Relaxed surfaces of Y3ScO6 (R-3)

Miller indices refer to the conventional cell with roughly a = 9.4 Å, c = 10.9 Å. A slab's termination, or an adsorbate's site, needn't be the most stable one. Unless it was free, the lattice is the bulk crystal's, which may come from another functional.

A (21-34) slab (60 O, 10 Sc and 30 Y atoms), relaxed in r2SCAN+rVV10:
100
Lattice="6.5466 0 0 0.4755 20.921 0 0 0 24.4563" pbc="T T F"
O 4.54 16.612 7.728
Y 4.664 9.241 7.82
O 5.995 18.971 7.895
O 1.129 5.746 7.991
O 6.308 10.783 7.992
O 2.672 8.583 8.097
O 2.757 13.19 8.101
O 6.164 2.265 8.226
Y 0.67 12.717 8.211
Sc 6.453 17.068 8.235
Y 3.819 18.765 8.183
O 3.953 20.91 8.289
O 3.448 4.471 8.449
Sc 2.971 6.438 8.358
O 4.976 7.266 8.375
Y 2.857 15.417 8.372
O 0.548 14.991 8.461
Y 5.715 0.191 8.585
Y 1.304 3.642 8.615
O 1.954 17.484 8.59
Y 4.606 3.177 9.659
Y 6.569 6.598 9.677
O 4.219 10.328 9.711
O 5.78 12.81 9.876
Y 3.576 12.483 10.011
O 1.289 20.511 9.993
O 2.423 2.366 10.107
Sc 6.19 10.697 10.136
Sc 2.814 0.35 10.205
O 6.478 4.382 10.174
O 2.312 6.826 10.233
Y 2.429 9.079 10.247
O 3.688 14.832 10.247
O 1.608 11.422 10.333
O 6.221 17.114 10.257
O 3.709 19.048 10.372
O 4.836 0.941 10.497
O 0.21 8.796 10.478
Y 5.981 14.908 10.537
Y 1.54 18.392 10.7
O 4.092 4.113 11.706
O 5.505 6.532 11.782
Y 6.448 0.505 11.934
Y 4.82 17.885 11.879
O 1.028 14.359 11.951
Y 3.267 6.212 12.118
Sc 6.071 4.554 12.228
O 3.405 8.579 12.199
O 5.968 10.887 12.192
Sc 3.036 15.015 12.228
O 2.656 17.127 12.201
O 2.19 0.53 12.257
Y 2.329 2.896 12.338
O 3.415 12.902 12.255
O 6.65 19.143 12.265
Y 5.694 8.604 12.522
O 5.043 15.671 12.505
Y 1.251 12.145 12.577
O 0.091 2.576 12.674
O 1.503 4.995 12.751
Y 4.531 11.637 13.756
Y 6.637 15.122 13.919
O 5.385 0.313 13.978
O 0.759 8.167 13.96
O 2.362 10.981 14.085
O 4.463 18.607 14.123
Y 3.166 0.03 14.21
O 3.283 2.282 14.223
O 6.397 12.915 14.199
O 2.383 15.198 14.21
O 5.664 4.726 14.283
O 3.173 6.743 14.349
Sc 2.781 8.759 14.251
Sc 6.427 19.333 14.32
Y 2.495 17.547 14.446
O 4.782 9.518 14.463
O 6.837 17.22 14.58
O 1.852 19.702 14.745
Y 5.573 2.511 14.779
Y 0.989 5.932 14.797
Y 4.291 5.466 15.842
Y 6.427 8.918 15.872
O 4.117 12.545 15.867
O 2.147 4.637 16.007
O 5.523 15.039 15.996
O 0.62 1.843 16.081
Sc 2.624 2.671 16.099
Y 3.214 14.612 16.084
O 5.978 6.844 16.231
O 2.118 9.119 16.168
Sc 6.165 12.962 16.221
Y 5.401 17.313 16.245
Y 2.252 11.265 16.273
O 2.924 0.525 16.359
O 3.314 16.84 16.355
O 4.467 3.363 16.465
O 6.31 19.246 16.465
O 6.623 11.058 16.562
Y 1.407 20.788 16.637
O 1.531 13.417 16.729

A (21-31) slab (48 O, 8 Sc and 24 Y atoms), relaxed in r2SCAN+rVV10 with the first 32 atoms held:
80
Lattice="6.5466 0 0 -0.7133 14.4067 0 0 0 27.0364" pbc="T T F"
Y 3.291 5.174 11.441
Y 1.052 7.84 11.444
Sc 3.036 1.206 11.604
Y 4.305 8.978 11.765
Y 2.067 11.644 11.768
Y 5.27 13.948 11.949
O -0.172 11.944 12.049
O 2.969 13.638 12.099
O 1.03 1.033 12.317
O 2.156 9.439 12.505
O 1.515 5.929 12.59
O 5.729 7.532 12.729
Sc 6.071 5.494 13.089
O -0.133 3.456 13.449
O 4.081 5.059 13.588
O 3.439 1.549 13.673
O 4.566 9.955 13.861
O 1.913 11.756 14.079
O 5.054 13.45 14.128
Y -0.388 11.447 14.229
Y 1.29 2.01 14.412
Y 2.815 13.751 14.41
Sc 2.56 9.782 14.573
Y 4.543 3.148 14.734
Y 2.304 5.814 14.737
Y 5.508 8.118 14.918
O 0.066 6.114 15.018
O 3.207 7.808 15.067
O 0.554 9.61 15.286
O 2.394 3.609 15.474
O 1.753 0.099 15.559
O 5.967 1.702 15.698
O 4.089 2.151 7.733
O 2.88 13.059 7.829
O 4.865 7.253 8.079
O 2.146 8.988 8.088
O 5.336 10.642 8.194
Y -0.105 8.721 8.352
Y 3.161 10.923 8.445
Y 0.926 13.511 8.582
Y 4.599 0.448 8.778
Y 2.556 3.111 8.827
Sc 2.949 7.16 8.754
O 0.401 3.473 9.021
Y 5.765 5.324 8.989
O 3.448 5.107 9.101
O 0.859 6.836 9.31
O 2.508 0.751 9.585
O 1.283 11.684 9.616
O 5.534 13.407 9.629
Sc 5.814 11.315 10.101
O -0.358 9.277 10.466
O 3.837 10.88 10.57
O 3.212 7.392 10.723
O 5.02 1.381 10.845
O 2.432 3.165 11.07
O 5.529 4.89 11.106
Y 0.094 2.87 11.222
Sc 5.591 14.064 16.114
O 5.923 12.029 16.383
O 3.609 13.672 16.519
O 2.991 10.153 16.562
O 4.768 4.098 16.824
O 2.199 5.902 17.038
O 5.23 7.724 17.096
Y 3.028 7.919 17.293
Sc 2.712 3.815 17.449
Y -0.152 5.565 17.386
Y 0.839 10.71 17.455
Y 2.508 0.015 17.706
Y 4.065 11.655 17.662
Y 5.739 2.223 17.838
O 0.31 0.318 17.961
O 0.807 3.636 18.03
O 3.494 1.969 18.059
O 2.057 12.302 18.333
O 1.356 8.739 18.394
O 5.452 10.251 18.623
Sc 6.076 8.288 18.901
O 5.97 6.424 19.278

A (11-23) slab (48 O, 8 Sc and 24 Y atoms), relaxed in r2SCAN+rVV10 with the first 31 atoms held:
80
Lattice="6.5466 0 0 0.2378 14.8478 0 0 0 26.5882" pbc="T T F"
O 4.081 5.691 11.157
Y 3.291 7.84 11.223
Y 5.745 10.305 11.365
Sc 6.071 6.2 11.581
Y 6.397 2.095 11.797
Y 2.304 4.56 11.938
O 1.515 6.708 12.004
O 2.151 2.252 12.103
O 6.612 4.285 12.244
Y 4.543 13.476 12.153
O 6.413 14.768 12.432
O 2.394 12.747 12.631
O 0.792 9.971 12.865
Sc 2.798 10.687 13.021
O 4.803 11.403 13.177
O 3.201 8.627 13.411
O 5.729 6.606 13.61
O 5.292 2.241 13.797
O 3.207 4.274 13.939
Y 1.052 7.898 13.889
O 4.081 14.665 14.038
Y 3.053 1.966 14.104
Y 5.508 4.431 14.245
Sc 5.833 0.326 14.461
Y 6.397 11.069 14.677
Y 2.304 13.534 14.818
O 1.277 0.834 14.885
Y 4.305 7.602 15.033
O 2.151 11.225 14.983
O 6.612 13.259 15.125
O 6.175 8.894 15.313
O 3.153 5.299 7.705
O 6.033 3.352 7.86
O 5.638 14.018 8.085
Y 1.28 4.528 8.23
O 3.377 1.168 8.252
O 4.199 11.66 8.308
Y 3.46 13.861 8.375
Y 5.617 1.349 8.534
Sc 6.124 12.198 8.734
O 1.635 12.648 9.013
Y 4.48 4.506 9.11
Y 0.257 8.034 9.05
O 0.214 10.212 9.172
Y 2.555 10.6 9.195
O 2.296 8.35 9.313
O 6.454 5.877 9.354
O 2.362 3.712 9.831
O 0.761 0.968 9.982
Sc 2.779 1.699 10.157
O 4.78 2.399 10.304
O 3.419 14.421 10.507
O 5.974 12.448 10.725
O 5.583 8.135 10.843
Y 1.266 13.794 11.025
O 3.476 10.185 11.076
O 2.169 6.91 15.462
O 0.584 4.13 15.692
Sc 2.611 4.778 15.956
O 4.599 5.549 16.015
O 3.03 2.749 16.261
O 5.574 0.705 16.493
O 3.49 13.216 16.643
Y 0.83 2.069 16.79
O 5.278 11.143 16.771
O 3.852 8.76 16.979
Y 2.873 10.971 16.996
Sc 5.904 9.217 17.307
Y 5.809 13.294 17.288
Y 6.243 5.159 17.512
Y 2.037 7.562 17.601
O 1.29 9.633 17.663
O 1.918 5.362 17.769
Y 4.211 1.664 17.873
O 6.386 7.325 17.892
O 1.285 12.631 18.029
O 5.825 3.099 18.104
O 2.032 0.974 18.178
Sc 2.722 13.959 18.37
O 4.627 14.411 18.806

A (0001) slab (72 O, 12 Sc and 36 Y atoms), relaxed in r2SCAN+rVV10:
120
Lattice="9.4249 0 0 0 16.3243 0 0 0 26.2194" pbc="T T F"
Sc 0.006 0.009 7.675
O 3.561 12.147 8.504
O 6.583 13.386 8.52
O 3.977 15.368 8.507
O 7.794 0.224 8.618
O 8.248 3.912 8.562
O 1.862 5.155 8.551
O 8.729 7.197 8.607
O 0.619 14.82 8.643
O 1.009 1.29 8.651
O 5.392 6.492 9.02
O 5.787 9.603 8.984
Y 5.505 0.421 9.132
O 2.898 8.393 9.082
Y 2.328 3.213 9.182
Y 6.996 11.312 9.24
Y 1.614 12.707 9.157
Y 6.287 4.597 9.288
Sc 4.713 13.571 9.345
Sc 9.412 5.474 9.404
Y 0.791 8.558 9.409
Y 3.332 6.387 9.785
Y 6.913 7.874 9.757
Y 3.849 10.223 9.759
Y 7.958 14.45 9.845
O 3.672 1.421 9.945
Y 8.521 2.207 9.861
Y 2.35 15.997 9.86
O 6.318 2.352 9.989
O 4.121 4.168 9.986
O 8.369 9.696 10.026
O 1.593 10.714 9.977
O 8.883 12.489 9.958
O 2.779 13.89 10.54
O 5.901 15.194 10.532
O 0.746 3.567 10.562
O 7.617 5.617 10.635
O 5.426 11.991 10.601
O 1.096 6.807 10.674
Sc 4.701 2.691 11.305
Sc -0.001 10.938 11.282
O 8.662 1.667 12.039
O 6.546 7.942 12.028
O 3.986 9.869 12.018
O 8.337 14.849 12.015
O 1.827 16.14 12.018
O 3.616 6.666 12.054
O 5.744 3.999 12.541
O 0.624 9.335 12.474
O 5.316 1.192 12.631
O 3.089 2.914 12.584
O 7.784 11.174 12.56
O 1.008 12.197 12.607
Y 0.868 3.238 12.716
Y 7.11 5.834 12.736
Y 5.533 11.41 12.718
Y 2.382 13.944 12.716
Y 6.19 15.456 12.702
Y 1.487 7.241 12.769
Sc 0 0 13.11
Sc 4.712 8.162 13.11
Y 3.234 0.868 13.518
Y 7.043 2.38 13.503
Y 3.891 4.914 13.502
Y 7.938 9.083 13.45
Y 2.315 10.49 13.483
Y 8.557 13.087 13.503
O 8.417 4.128 13.612
O 6.336 13.41 13.636
O 4.108 15.132 13.589
O 1.641 5.151 13.659
O 8.801 6.989 13.745
O 3.68 12.325 13.678
O 7.598 0.185 14.201
O 1.088 1.475 14.205
O 5.439 6.456 14.201
O 2.879 8.382 14.191
O 5.809 9.658 14.166
O 0.763 14.658 14.18
Sc 0.001 5.386 14.937
Sc 4.724 13.633 14.914
O 8.329 9.518 15.545
O 3.999 4.333 15.618
O 1.808 10.707 15.585
O 3.524 1.13 15.688
O 6.646 2.435 15.679
O 8.679 12.757 15.657
O 7.832 5.611 16.243
O 1.056 6.628 16.193
O 5.304 12.156 16.233
O 3.107 13.972 16.23
O 0.542 3.835 16.261
O 5.753 14.903 16.274
Y 7.075 0.327 16.359
Y 1.467 1.874 16.374
Y 6.093 9.938 16.434
Y 0.904 14.118 16.358
Y 5.576 6.102 16.461
Y 2.512 8.45 16.462
Y 8.634 7.766 16.81
Sc 0.013 10.85 16.815
Sc 4.712 2.754 16.875
Y 3.138 11.727 16.932
Y 2.428 5.013 16.98
Y 7.097 13.111 17.037
Y 7.811 3.617 17.063
O 6.527 7.931 17.137
Y 3.92 15.903 17.087
O 3.638 6.721 17.235
O 4.033 9.832 17.199
O 8.806 1.504 17.576
O 0.696 9.128 17.612
O 8.416 15.035 17.568
O 1.631 16.1 17.602
O 5.448 0.957 17.712
O 2.842 2.939 17.7
O 5.864 4.177 17.715
O 7.563 11.17 17.669
O 1.177 12.413 17.657
Sc 9.418 16.315 18.545
